Relaxed point defects in CaSiP2 (P41212)

Each is one defect in a periodic cell, named by the atoms that it adds and removes. Nearby atoms may have rearranged, and its site needn't be the most stable one. Unless it was free, the lattice is the bulk crystal's, which may come from another functional.

Pd in place of one Si atom (Ca32P64PdSi31, charge -1, atomic moments summing to 0.6 μB), loosely relaxed in r2SCAN:
128
Lattice="7.1848 7.1848 0 -7.1848 7.1848 0 0 0 26.2402" pbc="T T T"
P 2.619 2.635 -0.002
P 2.612 9.814 0.006
P -0.821 6.327 0.088
P -0.813 13.506 0.052
P -4.522 6.321 0.228
P 2.653 6.359 0.222
Si -0.902 4.393 1.205
Si -0.899 11.575 1.18
Si 2.705 4.418 1.316
Si 2.706 11.585 1.342
Ca -2.671 8.294 1.66
Ca 4.515 8.272 1.671
Ca 0.887 1.09 1.798
Ca 0.88 8.258 1.787
P -2.649 4.033 2.61
P 0.865 4.09 2.584
P -2.646 11.249 2.588
P 0.85 11.26 2.581
P -4.443 7.683 3.999
P -0.948 7.652 3.984
P 2.739 7.685 4
P 6.238 7.652 3.987
Ca -4.477 4.679 4.76
Ca 2.711 4.681 4.757
Ca -0.92 4.697 4.883
Ca -0.923 11.882 4.881
Si -6.294 8.005 5.244
Si 0.888 8.005 5.243
Si -2.689 7.994 5.391
Si 4.494 7.997 5.392
P 0.952 2.757 6.347
P 0.951 9.942 6.347
P -2.76 9.924 6.538
P 4.424 9.925 6.541
P -6.215 6.225 6.577
P 0.969 6.226 6.575
P -2.799 6.238 6.789
P 4.386 6.238 6.788
Si -0.836 2.668 7.712
Si -0.837 9.855 7.712
Si -0.844 6.296 7.864
Si -0.844 13.481 7.865
Ca -4.726 8.111 8.267
Ca 2.458 8.111 8.267
Ca 2.474 4.48 8.373
Ca 2.474 11.663 8.375
P -0.502 0.94 9.13
P -0.538 4.436 9.088
P -0.504 8.125 9.129
P -0.538 11.622 9.09
P -4.098 9.845 10.533
P 3.081 9.841 10.535
P -4.147 6.343 10.578
P 3.049 6.347 10.577
Ca -1.137 6.304 11.303
Ca 6.065 6.308 11.312
Ca -1.147 2.671 11.412
Ca -1.136 9.856 11.415
Si -4.452 4.482 11.804
Si 2.736 4.487 11.802
Si -4.442 8.116 11.951
Si 2.744 8.114 11.957
P 0.776 4.545 12.865
P 0.782 11.724 12.885
P 0.813 0.861 13.113
P -2.642 4.549 13.091
P 4.551 4.56 13.085
P 0.82 8.048 13.123
P -2.653 8.024 13.309
P 4.527 8.028 13.324
Si 0.88 2.788 14.27
Si 0.898 9.97 14.293
Si -2.722 2.777 14.44
Si -2.716 9.961 14.415
Ca -4.543 6.088 14.78
Ca 2.657 6.097 14.79
Ca -0.907 6.078 14.9
Ca -0.917 13.284 14.929
P -0.87 3.084 15.672
P 2.628 3.132 15.661
P -0.87 10.281 15.667
P 2.636 10.318 15.705
P -2.778 6.695 17.045
P 0.914 6.839 17.002
P -6.283 6.705 17.077
P 4.443 6.772 17.114
Ca -2.734 9.696 17.862
Ca 0.91 2.47 17.996
Ca 0.902 9.683 18.039
Ca 4.452 9.719 18.015
Si -0.902 6.44 18.283
Si -4.521 6.321 18.444
Si 2.611 6.391 18.436
Si 6.272 6.391 18.38
P -0.841 4.514 19.344
P 2.67 4.393 19.411
P -0.995 11.636 19.471
P 2.746 11.609 19.638
P -1.021 8.167 19.7
P -0.926 0.984 19.751
P -4.388 8.061 19.832
P 2.746 8.078 19.92
Si 0.814 11.668 20.819
Pd 0.867 4.548 20.888
Si -6.251 8.031 21.032
Si 0.786 8.03 21.003
Ca -2.498 6.23 21.32
Ca 4.673 6.294 21.364
Ca -2.786 9.904 21.467
Ca -1.763 2.786 21.743
P 0.448 9.927 22.2
P 0.497 13.38 22.251
P 1.116 2.612 22.361
P 0.346 6.302 22.378
P -3.041 4.521 23.689
P 4.097 4.563 23.692
P -3.049 7.991 23.736
P 4.181 8.046 23.716
Ca 1.118 8.089 24.416
Ca 1.123 4.503 24.476
Ca -6.052 7.986 24.476
Ca 1.144 11.669 24.503
Si -2.767 9.885 24.924
Si 4.43 9.884 24.971
Si -2.714 6.25 25.117
Si 4.455 6.276 25.104
P -0.801 2.641 26.047
P -0.807 9.829 26.01

Pd in place of one Si atom (Ca32P64PdSi31, charge +1, atomic moments summing to 0.5 μB), loosely relaxed in r2SCAN:
128
Lattice="7.1848 7.1848 0 -7.1848 7.1848 0 0 0 26.2402" pbc="T T T"
P -0.835 6.331 0.019
P 2.637 6.338 0.204
P -4.582 6.361 0.228
Si -0.893 4.406 1.178
Si -0.883 11.601 1.167
Si 2.7 4.398 1.306
Si 2.701 11.603 1.325
Ca -2.67 8.299 1.694
Ca 4.52 8.287 1.687
Ca 0.891 1.094 1.798
Ca 0.889 8.28 1.831
P -2.642 4.065 2.573
P 0.86 4.095 2.564
P -2.639 11.261 2.556
P 0.856 11.29 2.573
P -4.441 7.712 3.994
P -0.945 7.671 3.984
P 2.746 7.707 3.995
P 6.242 7.669 3.976
Ca -4.471 4.708 4.766
Ca 2.714 4.704 4.762
Ca -0.918 4.717 4.89
Ca -0.92 11.903 4.888
Si -6.293 8.029 5.239
Si 0.893 8.028 5.242
Si -2.689 8.019 5.391
Si 4.502 8.019 5.386
P 0.954 2.781 6.339
P 0.956 9.968 6.338
P -2.757 2.764 6.529
P -2.758 9.951 6.53
P -6.212 6.25 6.57
P 0.975 6.248 6.572
P -2.797 6.262 6.786
P 4.39 6.263 6.783
Si -0.834 2.695 7.705
Si -0.834 9.881 7.703
Si -0.841 6.323 7.859
Si -0.841 13.507 7.859
Ca -4.723 8.135 8.261
Ca 2.464 8.135 8.261
Ca 2.477 4.5 8.369
Ca 2.474 11.689 8.368
P -0.501 0.967 9.124
P -0.536 4.462 9.083
P -0.5 8.155 9.121
P -0.539 11.647 9.083
P 3.089 9.87 10.547
P -4.141 6.375 10.585
P 3.042 6.363 10.584
P -4.109 9.862 10.558
Ca -1.129 6.331 11.274
Ca 6.049 6.328 11.281
Ca -1.139 2.697 11.395
Ca -1.152 9.883 11.393
Si -4.45 4.517 11.804
Si 2.736 4.51 11.814
Si -4.444 8.133 11.97
Si 2.748 8.135 11.951
P 0.778 4.571 12.891
P 0.779 11.77 12.88
P -2.64 4.593 13.096
P 4.546 4.588 13.113
P 0.813 8.063 13.112
P 0.821 0.879 13.16
P -2.66 8.048 13.341
P 4.535 8.04 13.324
Si 0.896 9.994 14.24
Si 0.89 2.817 14.288
Si -2.722 2.797 14.402
Si -2.738 9.987 14.429
Ca -4.544 6.132 14.803
Ca 2.646 6.127 14.76
Ca -0.929 6.121 14.883
Ca -0.882 13.322 14.931
P -0.856 10.304 15.643
P -0.882 3.104 15.671
P 2.617 3.159 15.714
P 2.626 10.33 15.655
P 0.892 6.617 17.059
P 4.466 6.607 17.173
P -2.825 6.852 17.162
P -6.264 6.834 17.27
Ca 4.436 9.585 17.793
Ca -2.643 9.854 17.794
Ca 0.876 9.548 17.859
Ca 0.784 2.527 18.022
Si -0.956 6.399 18.343
Si 2.635 6.233 18.44
Si 6.276 6.435 18.542
Si -4.497 6.246 18.553
P 2.688 11.327 19.328
P -1.05 4.486 19.452
P 2.699 4.261 19.607
P -0.999 11.685 19.635
P 2.691 8.082 19.721
P -1.034 8.169 19.696
P 5.971 8.198 19.908
P -4.271 7.353 20.579
Si 0.959 11.546 20.695
Si 0.767 4.482 20.767
Si 0.823 8.095 20.908
Pd 0.759 0.99 21.032
Ca 4.22 6.248 21.383
Ca -2.529 9.842 21.531
Ca 4.325 9.921 21.463
Ca -1.901 6.183 21.714
P -5.557 6.173 21.943
P 0.105 2.899 22.17
P 0.947 6.248 22.187
P 0.657 9.906 22.203
P -3.11 4.525 23.726
P 4.167 4.506 23.677
P -3.001 8.028 23.746
P 4.206 8.025 23.72
Ca -6.113 8.115 24.304
Ca 1.145 8.069 24.467
Ca 1.132 4.517 24.56
Ca 1.154 11.693 24.554
Si -2.707 9.882 24.968
Si 4.461 9.875 24.964
Si -2.786 6.262 25.139
Si 4.426 6.252 25.09
P -0.767 2.642 26.023
P -0.758 9.829 26.032
P -4.56 9.804 26.198
P 2.633 9.815 26.236
P -0.811 13.509 26.21
